Relaxed structures: amorphous SiO2/HfO2 with an oxide layer of 50% Nd and 50% Ta

Each slab has the added oxide between SiO2 below and HfO2 above. Learned potentials melted, quenched and relaxed it. DFT then relaxed only its middle, for up to 12 steps.

A slab (Hf24Nd4O112Si24Ta4), relaxed in r2SCAN:
168
Lattice="10.5 0 0 0 10.5 0 0 0 29" pbc="T T F"
O 6.755 5.609 5.011
O 3.919 6.022 5.001
O 9.316 6.219 5.018
O 10.026 8.776 5.017
O 8.464 3.611 5.185
O 1.366 6.71 5.183
O 8.96 0.891 5.399
Si 8.218 5.173 5.584
Si 10.4 7.28 5.585
O 2.693 2.35 5.698
Si 5.292 5.45 5.684
O 5.055 3.831 5.752
O 0.951 0.298 5.865
Si 9.948 10.167 5.867
Si 2.692 6.386 6.035
Si 8.991 2.382 6.104
O 4.995 1.237 6.392
Si 4.161 2.634 6.369
O 0.071 2.704 6.376
Si 1.38 1.749 6.463
O 3.12 7.67 6.929
O 5.299 9.043 7.003
O 2.547 5.173 7.128
O 5.401 6.365 7.051
O 8.339 5.241 7.203
O 10.437 7.407 7.216
O 9.418 9.768 7.365
Si 5.199 0.071 7.518
O 8.08 2.36 7.458
Si 4.609 7.704 7.586
O 3.86 3.095 7.891
O 1.715 1.569 8.026
O 6.625 0.3 8.226
Si 9.597 8.398 8.215
O 3.906 0.121 8.496
Si 3.162 4.442 8.456
O 8.208 7.57 8.485
Si 8.342 5.941 8.644
Si 7.226 1.762 8.707
O 6.155 2.956 8.832
Si 2.72 0.978 9.18
O 4.452 5.061 9.206
O 4.636 7.729 9.165
O 1.835 4.496 9.409
O 9.814 5.662 9.392
O 7.117 5.284 9.537
O 10.256 8.809 9.583
Si 5.812 4.285 9.701
O 1.914 10.3 10.003
O 7.828 1.608 10.231
O 3.237 2.083 10.235
Si 0.745 5.451 10.18
O 1.56 6.9 10.471
Si 0.441 9.925 10.492
Si 5.19 8.026 10.625
O 10.12 0.751 10.715
O 6.281 9.117 10.882
O 5.332 3.63 11.112
O 5.446 6.636 11.43
O 3.854 8.635 11.415
Si 8.741 1.116 11.49
Si 4.106 2.622 11.541
O 0.517 4.868 11.66
Ta 2.206 7.97 11.911
O 0.555 9.04 11.881
O 4.658 1.351 12.315
O 8.187 10.361 12.363
O 3.073 3.463 12.469
O 7.868 6.945 12.542
O 9.13 2.201 12.638
Si 6.347 6.558 12.784
Nd 5.875 10.177 12.848
O 2.264 6.538 13.079
Hf 1.659 4.48 13.253
O 6.166 5.104 13.408
Nd 9.198 8.414 13.398
O 0.809 0.931 13.563
O 2.435 9.145 13.595
O 5.713 7.685 13.887
Si 10.1 2.011 13.95
O 0.346 3.397 14.189
Si 1.539 10.263 14.413
O 6.444 2.478 14.7
O 10.302 6.672 14.93
O 0.322 9.333 14.977
Hf 6.564 4.44 15.172
O 2.328 4.92 15.216
O 9.37 1.514 15.329
Nd 2.134 7.294 15.327
O 7.852 8.915 15.316
O 5.649 10.147 15.309
O 2.486 0.258 15.635
O 8.536 4.195 15.556
Ta 6.058 8.175 15.786
O 7.311 6.431 15.884
O 4.879 5.36 15.984
Hf 5.691 1.479 16.158
O 4.117 8.303 16.199
O 3.975 2.653 16.255
Hf 9.244 5.955 16.338
Ta 3.507 4.398 16.692
Nd 9.37 9.867 16.722
Hf 8.734 2.738 17.005
O 6.573 3.428 17.176
O 1.549 8.694 17.232
O 7.444 0.991 17.262
Hf 3.215 9.972 17.294
O 10.077 4.391 17.52
O 2.275 6.063 17.531
O 6.206 7.981 17.72
O 9.95 7.429 17.824
O 5.017 0.311 17.92
O 10.015 1.287 17.886
O 4.258 4.291 18.464
O 2.227 0.51 18.625
Ta 1.592 7.395 18.641
O 8.268 3.278 19.034
Hf 6.66 0.402 19.09
Hf 6.118 3.978 19.114
O 3.303 8.133 19.065
O 8.403 9.601 19.086
Hf 0.521 0.738 19.441
Hf 5.196 7.617 19.404
Hf 9.838 4.37 19.54
O 8.597 5.964 19.65
Hf 9.219 7.837 19.697
O 0.566 9.036 19.845
O 6.098 2.168 19.934
O 5.958 5.872 19.945
O 0.741 6.111 19.89
O 0.611 2.613 20.028
O 5.987 9.282 20.057
O 4.713 0.626 21.642
O 9.963 0.631 21.64
O 4.717 4.127 21.643
O 9.966 4.132 21.641
O 4.718 7.632 21.645
O 9.97 7.624 21.643
O 1.988 0.626 21.836
O 7.237 0.627 21.839
O 1.991 4.127 21.838
O 7.241 4.128 21.837
O 1.996 7.626 21.836
O 7.244 7.625 21.838
Hf 0.874 2.377 22.123
Hf 6.123 2.378 22.126
Hf 0.876 5.877 22.127
Hf 6.127 5.876 22.127
Hf 0.876 9.375 22.123
Hf 6.124 9.375 22.127
Hf 3.459 0.625 23.225
Hf 8.708 0.627 23.224
Hf 3.459 4.124 23.226
Hf 8.711 4.127 23.226
Hf 3.462 7.625 23.228
Hf 8.713 7.626 23.227
O 4.75 2.376 23.595
O 10.001 2.379 23.592
O 4.754 5.874 23.596
O 10.004 5.876 23.598
O 4.754 9.377 23.6
O 10.003 9.379 23.591
O 2.31 2.374 23.652
O 7.56 2.378 23.654
O 2.312 5.877 23.656
O 7.564 5.876 23.655
O 2.312 9.374 23.652
O 7.562 9.375 23.653

A slab (Hf24Nd4O112Si24Ta4), relaxed in r2SCAN:
168
Lattice="10.5 0 0 0 10.5 0 0 0 29" pbc="T T F"
O 10.09 9.16 5.104
O 9.346 1.275 5.188
O 10.116 6.56 5.174
O 9.196 4.045 5.32
O 2.081 8.043 5.413
Si 0.441 7.893 5.685
O 7.469 5.895 5.854
Si 9.2 10.285 5.88
Si 9.087 5.543 5.965
O 4.703 9.292 6.004
O 7.614 9.796 5.976
Si 9.341 2.633 6.109
O 5.853 1.203 6.17
O 4.55 5.86 6.161
Si 3.198 8.731 6.486
Si 6.062 10.117 6.516
O 5.995 3.833 6.631
Si 6.083 5.442 6.627
O 0.166 2.857 7.011
Si 6.465 2.39 7.113
O 8.076 2.392 7.089
O 2.293 9.936 7.08
O 0.282 7.858 7.327
O 10.027 10.475 7.285
O 1.754 5.787 7.428
Si 3.392 6.002 7.362
O 9.614 5.577 7.542
O 3.493 7.612 7.638
Si 1.002 10.329 7.98
O 6.267 6.156 8.07
Si 0.398 6.431 8.137
O 6.15 9.936 8.132
O 3.85 4.76 8.332
O 1.461 1.271 8.561
O 6.029 2.026 8.631
Si 0.568 2.601 8.553
O 1.439 3.817 9.145
Si 6.232 0.549 9.311
O 0.926 9.432 9.309
O 9.922 2.197 9.596
Si 2.956 4.231 9.639
Si 6.325 6.28 9.7
O 0.422 6.574 9.707
O 7.807 0.536 9.791
O 7.73 3.196 10.114
O 7.895 5.936 10.144
Si 8.565 1.841 10.298
O 3.561 3.078 10.531
O 5.788 4.917 10.496
O 2.741 5.6 10.533
O 5.289 0.3 10.551
O 5.749 7.482 10.682
Si 7.349 4.547 10.825
Si 1.545 6.611 10.873
Si 1.146 9.442 10.911
O 2.068 8.087 11.185
O 1.929 0.192 11.51
O 10.207 9.213 11.585
Nd 3.766 1.282 11.758
O 8.697 1.662 11.939
O 0.729 6.108 12.191
O 0.261 3.368 12.261
Si 5.854 7.586 12.337
O 7.789 4.37 12.383
O 7.411 7.5 12.819
O 5.311 9.046 12.913
Si 0.67 4.758 13.011
Ta 9.082 3.016 13.201
O 5.087 6.535 13.338
Nd 8.978 9.223 13.3
O 2.124 4.553 13.727
O 9.873 4.758 14.008
O 4.425 0.526 14.224
O 7.062 0.004 14.342
Si 5.558 9.845 14.311
Nd 7.552 5.717 14.407
O 0.544 9.932 14.411
O 9.597 1.709 14.527
O 7.617 3.173 14.607
O 3.892 2.898 14.841
O 9.151 7.499 14.903
Si 2.478 3.672 15.033
Nd 3.769 6.848 15.192
O 1.433 2.468 15.328
O 1.408 6.96 15.349
Ta 0.499 0.721 15.609
Hf 7.71 1.513 15.68
O 5.263 8.977 15.691
O 5.66 5.412 15.92
Ta 3.99 1.359 16.005
O 2.406 0.137 16.126
O 2.668 4.759 16.216
Ta 10.295 6.856 16.231
O 9.198 0.079 16.259
O 5.81 1.248 16.408
O 9.132 5.241 16.396
O 8.032 2.456 17.484
O 3.495 2.593 17.506
Si 5.878 5.725 17.466
O 6.389 7.3 17.466
O 0.602 8.423 17.52
O 8.884 7.564 17.649
O 3.69 8.132 17.664
O 0.566 0.48 17.79
O 0.704 5.795 17.845
Hf 5.594 9.216 17.843
O 4.078 0.155 17.864
O 0.44 3.263 17.958
O 7.407 10.098 18.049
Hf 9.068 4.163 18.115
Hf 2.245 9.629 18.073
Hf 9.371 9.58 18.091
Hf 2.223 4.258 18.16
O 4.464 5.511 18.306
O 7.103 5.156 18.417
Hf 7.389 1.503 19.305
Hf 7.696 7.067 19.271
Hf 4.085 1.659 19.355
Hf 0.457 1.801 19.427
O 5.788 2.674 19.419
Hf 0.41 7.02 19.403
Hf 3.786 7.077 19.436
O 5.672 7.921 19.631
O 2.091 8.176 19.648
O 9.328 0.301 19.733
O 2.299 2.837 19.689
O 9.109 2.791 19.724
O 9.249 5.58 19.722
O 5.673 0.138 19.771
O 2.235 0.276 19.76
O 2.279 5.574 19.795
O 9.292 8.238 19.875
O 0.479 6.577 21.449
O 0.484 1.33 21.452
O 3.995 1.324 21.456
O 7.495 1.329 21.454
O 3.994 6.574 21.451
O 7.483 6.58 21.452
O 3.987 4.048 21.64
O 0.484 4.054 21.643
O 7.485 4.053 21.645
O 0.489 9.304 21.638
O 3.992 9.301 21.644
O 7.49 9.302 21.649
Hf 2.236 5.167 21.93
Hf 5.736 5.171 21.935
Hf 9.233 5.172 21.933
Hf 2.24 10.42 21.935
Hf 5.743 10.42 21.938
Hf 9.24 10.424 21.936
Hf 0.485 2.587 23.034
Hf 3.988 2.586 23.035
Hf 7.487 2.586 23.035
Hf 0.486 7.837 23.029
Hf 3.989 7.834 23.032
Hf 7.489 7.834 23.036
O 2.237 1.295 23.403
O 5.744 1.296 23.407
O 9.24 1.296 23.409
O 2.237 6.544 23.395
O 5.738 6.544 23.408
O 9.234 6.546 23.404
O 2.236 3.736 23.46
O 5.733 3.737 23.464
O 9.235 3.738 23.462
O 2.237 8.984 23.46
O 5.737 8.986 23.466
O 9.243 8.987 23.462

A slab (Hf24Nd4O112Si24Ta4), relaxed in r2SCAN:
168
Lattice="10.5 0 0 0 10.5 0 0 0 29" pbc="T T F"
O 8.869 8.301 5.091
O 10.175 5.834 5.212
O 0.759 0.532 5.348
O 6.502 7.397 5.338
O 6.655 10.052 5.341
O 0.396 3.266 5.394
O 6.299 2.237 5.477
O 8.28 4 5.492
O 0.887 8.255 5.653
Si 7.415 8.677 5.735
Si 10.03 7.358 5.778
Si 9.808 4.388 5.886
O 5.803 4.938 5.89
Si 6.811 3.659 6.084
Si 0.844 1.93 6.199
Si 6.358 0.833 6.322
Si 0.954 9.727 6.334
Si 6.037 6.415 6.533
O 2.39 1.992 6.762
O 4.859 0.7 7.038
O 2.43 9.941 7.002
O 7.738 0.859 7.221
O 4.779 7.23 7.175
O 9.678 7.114 7.342
O 10.222 1.77 7.398
O 7.6 8.695 7.377
O 10.159 9.803 7.356
Si 3.263 0.778 7.472
O 9.866 4.404 7.501
O 6.827 3.411 7.68
O 7.197 6.24 7.692
Si 9.21 0.554 7.868
Si 8.287 7.394 8.11
O 2.878 5.903 8.242
O 4.265 3.652 8.499
Si 3.914 7.117 8.518
O 1.55 3.747 8.703
Si 5.751 4.21 8.874
Si 0.057 4.331 8.97
Si 2.968 4.462 9.007
O 3.117 0.769 9.065
O 5.226 5.811 9.2
O 3.315 8.309 9.338
O 9.117 0.461 9.448
O 8.559 7.873 9.598
O 9.635 3.39 9.904
O 0.663 8.879 9.918
O 0.262 5.658 9.975
O 6.218 3.444 10.224
Si 2.151 8.521 10.49
Si 9.703 8.499 10.54
O 3.074 4.507 10.639
Si 3.336 0.802 10.657
O 4.872 1.16 10.909
Si 8.843 0.707 11.018
O 7.387 1.293 11.232
O 2.364 1.941 11.251
Si 6.055 2.226 11.301
O 1.975 7.148 11.342
O 2.817 9.819 11.251
Si 9.834 3.286 11.526
O 9.088 9.659 11.515
Si 0.605 6.167 11.559
O 9.91 7.322 11.618
Si 2.459 3.481 11.733
O 9.922 1.663 11.765
O 0.867 3.948 11.81
O 8.752 4.037 12.383
O 5.838 2.813 12.768
O 3.287 3.62 13.088
O 0.549 5.963 13.237
O 1.037 9.873 13.482
O 3.763 0.758 13.638
O 4.697 8.555 13.562
O 7.283 9.886 13.571
Nd 9.266 8.297 13.767
O 7.055 7.328 13.964
Ta 2.776 9.377 13.977
Si 6.215 8.692 14.068
Nd 7.519 3.696 14.314
Ta 4.26 2.418 14.362
O 2.447 7.606 14.454
O 8.756 1.731 14.619
O 6.02 1.579 15.063
Nd 0.635 1.111 15.235
O 5.353 4.098 15.203
Ta 0.533 5.684 15.172
Nd 4.257 6.321 15.156
Ta 7.518 0.462 15.252
O 9.778 4.308 15.335
O 2.737 2.451 15.457
O 2.332 5.087 15.534
O 9.984 7.156 15.5
O 9.272 9.848 15.541
O 6.148 9.3 15.595
O 2.519 10.023 15.672
O 7.747 2.855 17.118
O 4.204 7.946 17.12
O 7.519 0.22 17.201
O 0.654 2.81 17.16
O 0.674 0.152 17.313
O 4.313 5.332 17.262
O 7.709 5.339 17.266
O 0.577 5.409 17.264
O 4.32 2.848 17.399
Hf 2.547 3.871 17.35
O 0.845 8.153 17.413
O 7.751 8.172 17.44
O 4.295 10.496 17.518
Hf 6.006 3.99 17.57
Hf 9.438 4.026 17.591
Hf 9.557 9.138 17.567
Hf 2.552 9.274 17.649
Hf 5.93 9.18 17.672
Hf 7.722 1.42 18.846
Hf 4.213 6.579 18.843
Hf 7.745 6.643 18.823
Hf 0.71 1.446 18.855
Hf 4.261 1.427 18.87
O 2.446 2.481 18.939
Hf 0.798 6.657 18.859
O 9.45 2.527 19.034
O 6.06 2.527 19.072
O 2.469 5.165 19.139
O 5.916 7.706 19.076
O 9.534 7.691 19.072
O 2.574 7.753 19.12
O 9.406 10.44 19.193
O 5.975 5.178 19.26
O 9.457 5.185 19.272
O 2.41 10.479 19.287
O 6.084 10.466 19.312
O 0.72 1.08 20.938
O 4.224 1.076 20.937
O 7.728 1.079 20.942
O 4.226 6.326 20.947
O 7.731 6.328 20.946
O 0.724 6.331 20.95
O 0.727 3.804 21.146
O 4.223 3.799 21.136
O 7.729 3.802 21.141
O 4.229 9.049 21.132
O 0.728 9.051 21.138
O 7.732 9.051 21.135
Hf 2.476 4.918 21.433
Hf 5.976 4.917 21.427
Hf 9.478 4.92 21.434
Hf 2.478 10.166 21.418
Hf 5.98 10.166 21.421
Hf 9.479 10.17 21.424
Hf 0.725 2.328 22.528
Hf 4.224 2.328 22.523
Hf 7.726 2.331 22.528
Hf 0.728 7.584 22.533
Hf 4.229 7.582 22.527
Hf 7.731 7.582 22.528
O 2.474 1.035 22.889
O 5.975 1.035 22.894
O 9.476 1.038 22.898
O 2.478 6.289 22.904
O 5.981 6.287 22.898
O 9.477 6.29 22.908
O 5.979 8.729 22.949
O 2.478 3.477 22.96
O 5.972 3.477 22.951
O 9.475 3.479 22.96
O 2.481 8.732 22.951
O 9.479 8.734 22.956

A slab (Hf24Nd4O112Si24Ta4), relaxed in r2SCAN:
168
Lattice="10.5 0 0 0 10.5 0 0 0 30" pbc="T T F"
O 4.819 0.511 5.484
O 2.461 5.691 5.648
O 5.513 8.206 5.636
O 10.147 10.12 5.724
O 2.208 0.648 5.812
O 3.628 3.132 5.838
O 5.112 5.533 5.825
O 7.657 6.452 5.789
O 1.726 8.403 5.751
O 7.354 10.024 5.752
O 10.402 6.494 6.018
Si 5.764 9.775 6.079
Si 3.611 1.467 6.161
Si 6.106 6.777 6.228
Si 1.202 9.896 6.231
Si 3.704 4.766 6.251
Si 1.471 6.856 6.285
Si 8.765 9.824 6.569
Si 8.962 6.721 6.76
O 8.879 8.307 7.165
O 5.441 9.821 7.686
O 8.666 0.412 7.758
O 3.866 1.414 7.761
O 6.324 6.992 7.833
O 1.096 9.805 7.835
O 8.414 3.063 7.906
O 3.632 4.993 7.871
O 1.766 6.825 7.894
O 8.94 5.704 8.04
Si 5.03 0.634 8.578
O 6.371 1.542 8.628
Si 7.987 1.631 8.555
Si 3.048 6.274 8.716
Si 8.961 4.293 8.836
O 4.09 7.516 8.914
O 0.04 3.918 9.197
Si 5.641 7.082 9.29
Si 0.912 10.201 9.37
O 0.81 1.319 9.507
O 5.677 5.564 9.918
O 10.083 9.445 9.923
O 4.59 0.654 10.142
O 8.578 1.662 10.062
O 2.404 5.816 10.115
Si 0.74 2.799 10.159
O 8.029 4.444 10.17
O 6.311 8.181 10.248
O 2.105 9.567 10.265
O 2.229 3.22 10.615
O 5.957 2.891 10.78
Si 6.509 4.447 10.786
O 0.129 7.009 11.039
O 6.822 0.12 11.208
Si 5.663 1.301 11.211
Si 9.992 8.518 11.247
Si 1.604 6.4 11.379
Si 6.908 8.992 11.545
Si 8.997 1.802 11.606
O 10.335 2.776 11.554
O 8.466 8.467 11.692
Si 2.188 9.142 11.841
O 2.545 7.56 12.005
Si 2.581 3.824 12.082
O 4.01 4.538 12.168
O 6.483 5.029 12.324
O 9.347 0.519 12.431
O 1.464 5.074 12.374
O 0.579 9.129 12.371
O 7.952 2.629 12.564
O 3.118 10.123 12.611
O 5.254 1.444 12.785
O 6.185 8.679 12.913
O 2.368 2.71 13.197
Si 5.147 4.943 13.283
Hf 3.487 1.058 13.986
Ta 6.842 2.409 14.097
O 5.369 3.61 14.244
Nd 10.444 3.918 14.183
O 4.694 6.087 14.279
Nd 10.099 10.37 14.362
O 9.432 5.847 14.644
O 1.682 0.564 14.705
O 7.029 0.793 14.951
O 8.783 8.649 15.088
Nd 6.271 8.915 15.094
O 7.991 3.383 15.193
O 4.168 9.964 15.221
O 10.163 1.922 15.587
O 3.577 2.047 15.749
O 1.606 3.951 15.695
O 2.428 7.583 15.909
Ta 8.941 7.021 15.961
Nd 3.438 5.306 16.086
Hf 1.734 1.922 16.314
O 7.142 7.022 16.467
Ta 3.191 9.05 16.618
Hf 8.745 2.647 17
O 10.372 7.19 17.127
O 4.925 8.281 17.062
O 5.157 4.339 17.214
O 1.813 10.434 17.233
O 9.831 4.126 17.448
O 9.405 1.294 18.333
O 1.438 2.284 18.34
O 7.233 2.747 18.415
O 2.233 5.505 18.457
Hf 6.303 7.589 18.535
O 2.726 8.491 18.492
O 7.803 8.875 18.487
O 7.402 5.626 18.696
Hf 1.038 7.315 18.725
Ta 5.953 4.232 18.846
Hf 0.741 4.07 19.022
Hf 0.768 0.423 19.151
O 0.028 8.954 19.321
O 5.031 6.098 19.351
O 10.371 6.011 19.668
O 5.252 8.829 19.738
O 4.546 3.694 19.947
Hf 8.41 1.982 20.182
O 9.699 3.594 20.19
Hf 8.63 9.267 20.234
Hf 3.392 5.31 20.279
Hf 8.569 5.445 20.325
Hf 3.45 8.994 20.316
O 2.24 0.115 20.479
O 9.896 0.537 20.604
O 7.354 0.304 20.691
O 7.248 3.844 20.724
O 1.903 4.013 20.681
O 2.341 7.256 20.662
O 7.712 7.354 20.685
O 3.321 2.049 22.369
O 8.573 2.05 22.387
O 3.316 5.548 22.368
O 8.569 5.553 22.386
O 3.322 9.062 22.37
O 8.577 9.059 22.387
O 0.791 2.05 22.573
O 6.047 2.052 22.579
O 0.788 5.549 22.57
O 6.043 5.553 22.573
O 0.794 9.051 22.575
O 6.048 9.055 22.578
Hf 1.908 0.302 22.855
Hf 7.163 0.303 22.872
Hf 1.904 3.8 22.852
Hf 7.159 3.802 22.869
Hf 1.903 7.3 22.851
Hf 7.158 7.303 22.87
Hf 9.825 2.047 23.97
Hf 4.568 2.051 23.96
Hf 9.822 5.548 23.969
Hf 4.567 5.551 23.957
Hf 9.827 9.05 23.97
Hf 4.571 9.055 23.958
O 3.277 0.306 24.33
O 8.531 0.302 24.348
O 3.274 3.803 24.326
O 8.527 3.801 24.343
O 3.274 7.304 24.32
O 8.528 7.302 24.343
O 0.474 0.299 24.39
O 5.717 0.302 24.392
O 0.47 3.799 24.387
O 5.713 3.804 24.387
O 0.47 7.296 24.385
O 5.713 7.302 24.388

A slab (Hf24Nd4O112Si24Ta4), relaxed in r2SCAN:
168
Lattice="10.5 0 0 0 10.5 0 0 0 30" pbc="T T F"
O 3.032 5.545 5.437
O 3.666 2.724 5.513
O 1.016 7.548 5.471
O 8.821 7.913 5.738
O 10.329 9.98 5.662
O 4.324 0.111 5.898
O 6.169 8.656 5.862
O 1.853 0.997 6.044
O 6.963 6.157 6.101
Si 2.386 6.914 6.118
O 3.54 8.05 6.099
Si 10.304 8.427 6.14
O 9.912 2.078 6.158
Si 3.625 4.202 6.203
Si 3.38 1.358 6.365
Si 7.364 7.682 6.405
Si 4.714 9.126 6.443
Si 0.332 0.782 6.48
O 7.902 3.769 6.59
O 5.187 4.408 6.57
O 10.488 4.592 6.882
Si 6.7 4.818 6.947
Si 9.413 3.357 7.025
O 2.556 3.998 7.426
O 1.871 6.428 7.602
Si 1.29 4.928 7.838
O 10.494 8.426 7.77
O 3.558 1.579 7.972
O 7.48 7.823 8.005
O 4.841 9.188 8.044
O 0.295 0.471 8.084
O 9.469 2.91 8.586
O 6.757 5.049 8.559
Si 4.298 0.183 8.863
Si 10.331 9.633 8.859
O 4.723 3.605 9.186
O 0.756 4.674 9.329
O 8.768 9.653 9.338
Si 8.058 8.191 9.45
O 5.596 1.063 9.522
Si 5.846 4.612 9.761
Si 10.083 3.662 9.94
O 9.3 7.195 9.944
O 0.705 9.051 10.093
O 3.638 10.109 10.166
Si 5.218 2.459 10.29
Si 0.324 7.505 10.293
O 5.303 5.931 10.476
O 6.906 8.041 10.588
O 8.999 4.524 10.736
O 6.446 3.466 10.784
O 0.349 2.641 10.935
O 1.321 6.675 11.086
Si 6.197 6.822 11.468
O 4.36 2.15 11.608
Nd 5.351 9.986 11.849
O 7.4 0.218 12.092
O 2.037 1.246 12.267
O 7.218 5.959 12.308
Si 0.564 1.888 12.374
O 8.532 2.617 12.371
O 5.121 7.593 12.385
O 10.043 0.63 12.532
Ta 8.433 4.486 12.673
Si 8.492 1.07 12.861
Si 3.436 1.68 12.912
O 9.94 5.325 13.128
Nd 1.364 6.634 13.365
O 4.256 0.457 13.521
O 0.595 2.856 13.712
O 2.673 5.037 13.948
Si 4.91 7.609 14.058
O 3.307 8.045 14.078
O 3.248 2.67 14.166
O 5.908 8.915 14.303
O 8.306 1.165 14.465
O 7.687 3.889 14.489
O 5.357 6.351 14.864
Ta 1.708 3.851 14.958
O 0.674 7.997 15.12
O 0.683 5.424 15.587
O 8.854 6.683 15.559
Ta 2.383 9.111 15.559
O 1.92 0.343 15.698
Ta 7.644 2.424 15.756
Si 5.845 9.565 15.835
O 6.35 0.596 16.008
O 4.217 9.724 15.984
Nd 4.076 1.571 16.113
Si 10.363 6.815 16.067
Nd 6.984 6.025 16.485
O 6.068 3.157 16.627
O 2.404 3.283 16.612
O 9.124 2.911 16.698
O 6.293 8.412 16.851
O 2.36 8.156 17.079
O 10.405 7.184 17.625
O 4.168 1.935 18.43
O 7.562 4.561 18.503
O 0.704 1.902 18.575
O 7.673 1.974 18.632
O 0.678 4.432 18.636
O 7.68 7.153 18.578
O 4.21 4.44 18.683
O 4.34 7.229 18.714
O 4.293 9.746 18.73
O 7.801 9.692 18.724
Hf 9.492 3.042 18.813
Hf 2.402 3.179 18.846
O 0.738 9.471 18.821
Hf 5.946 3.161 18.863
Hf 6.018 8.425 19.01
Hf 9.412 8.43 18.96
Hf 2.671 8.496 19.001
Hf 4.239 5.789 20.148
Hf 7.705 5.772 20.146
O 2.264 6.883 20.114
Hf 0.716 0.527 20.154
Hf 4.213 0.631 20.191
Hf 7.713 0.588 20.181
Hf 0.666 5.641 20.215
O 2.472 1.723 20.323
O 9.57 6.923 20.283
O 5.91 1.736 20.36
O 9.478 1.671 20.355
O 6.027 6.935 20.471
O 2.436 4.393 20.603
O 5.988 4.412 20.582
O 9.392 4.361 20.554
O 6.006 9.698 20.643
O 2.52 9.715 20.666
O 9.462 9.665 20.664
O 0.712 0.309 22.298
O 4.219 0.311 22.293
O 7.722 0.305 22.302
O 0.708 5.557 22.298
O 4.218 5.556 22.295
O 7.714 5.555 22.298
O 0.712 3.032 22.487
O 4.215 3.035 22.488
O 7.713 3.028 22.487
O 0.717 8.284 22.49
O 4.221 8.286 22.478
O 7.723 8.281 22.49
Hf 2.463 4.152 22.78
Hf 5.967 4.152 22.782
Hf 9.462 4.151 22.78
Hf 2.47 9.404 22.776
Hf 5.973 9.404 22.776
Hf 9.469 9.404 22.787
Hf 0.715 1.568 23.879
Hf 4.217 1.569 23.877
Hf 7.715 1.567 23.883
Hf 0.713 6.818 23.879
Hf 4.216 6.821 23.872
Hf 7.716 6.816 23.88
O 2.471 0.28 24.244
O 5.967 0.28 24.246
O 2.464 5.532 24.244
O 9.47 0.279 24.259
O 2.464 2.72 24.307
O 5.964 2.721 24.311
O 9.463 2.719 24.308
O 5.967 5.53 24.25
O 9.464 5.527 24.25
O 2.47 7.971 24.301
O 5.965 7.971 24.302
O 9.466 7.969 24.315
